Relaxed point defects in HfTa3Cu3O12 (R-3)

Each is one defect in a periodic cell, named by the atoms that it adds and removes. Nearby atoms may have rearranged, and its site needn't be the most stable one. Unless it was free, the lattice is the bulk crystal's, which may come from another functional.

One O vacancy (Cu12Hf4O47Ta12, net moment 6 μB), relaxed in r2SCAN:
75
Lattice="5.3756 -3.1036 -8.7081 0 6.2072 -8.7081 0 0 26.1242" pbc="T T T"
Hf 5.351 3.088 -14.191
O 4.39 0.637 -11.408
O 2.74 2.751 -10.385
Ta 5.362 0 -9.773
O 4.706 1.547 -8.758
Cu 2.689 1.643 -8.764
O 1.631 4.107 -8.175
O 4.317 -1.708 -6.628
O 3.669 2.927 -6.445
Ta 2.687 1.603 -5.374
O 4.361 0.643 -4.895
O 1.701 0.217 -4.411
O 1.036 4.792 -4.35
O 2.747 2.695 -3.769
Ta 2.674 4.572 -3.279
O 3.738 -1.003 -2.709
O 4.696 1.497 -2.224
Cu 2.69 1.513 -2.122
O 0.693 1.598 -2.111
O 1.647 4.139 -1.659
Ta 2.699 -1.555 -1.096
O 2.635 0.359 -0.515
O 4.346 -1.718 -0.044
O 3.676 2.901 0.037
O 1.006 2.486 0.529
Ta 2.705 1.555 1.084
O 4.392 0.641 1.642
O 1.723 0.201 2.128
Cu 2.682 -1.542 2.161
Cu 0.036 3.106 2.187
O 1.029 4.839 2.248
O 2.744 2.757 2.673
Ta 5.352 -0.002 3.279
O 3.76 -1.034 3.807
Cu 2.676 1.566 4.233
O 4.701 1.528 4.295
O 0.651 1.592 4.352
O 1.652 4.09 4.908
Ta 0.01 3.096 5.429
O 2.607 0.36 5.852
O 4.346 -1.727 6.45
Cu 2.678 4.646 6.571
O 3.662 2.906 6.711
O 1.023 2.422 7.062
Ta 2.673 1.371 7.399
Hf 0.008 6.192 7.598
O 4.349 0.608 8.124
Cu 2.7 -1.556 8.724
O 1.742 0.239 8.654
Cu 0.048 3.056 8.725
O 1.104 4.731 8.734
Hf 0.007 0.013 9.822
Ta 5.369 0.003 9.788
O 3.744 -1.004 10.368
O 4.58 1.604 10.682
Cu 2.686 1.653 10.734
O 0.772 1.676 10.846
O 1.654 4.166 11.398
Ta 2.697 -1.526 11.983
O 2.638 0.35 12.565
O 4.339 -1.725 13.04
Cu 5.347 -0.004 13.067
O 3.665 2.909 13.108
Cu 2.677 4.655 13.083
O 1.002 2.466 13.57
Ta 2.706 1.536 14.121
Hf 5.368 -3.099 14.188
O 1.734 0.198 15.206
Cu 0.043 3.077 15.23
O 1.032 4.812 15.287
O 3.73 -1.002 16.925
O 0.651 1.602 17.447
Ta 2.651 -1.292 18.609
O 2.58 0.506 19.032
O 0.982 2.515 20.132
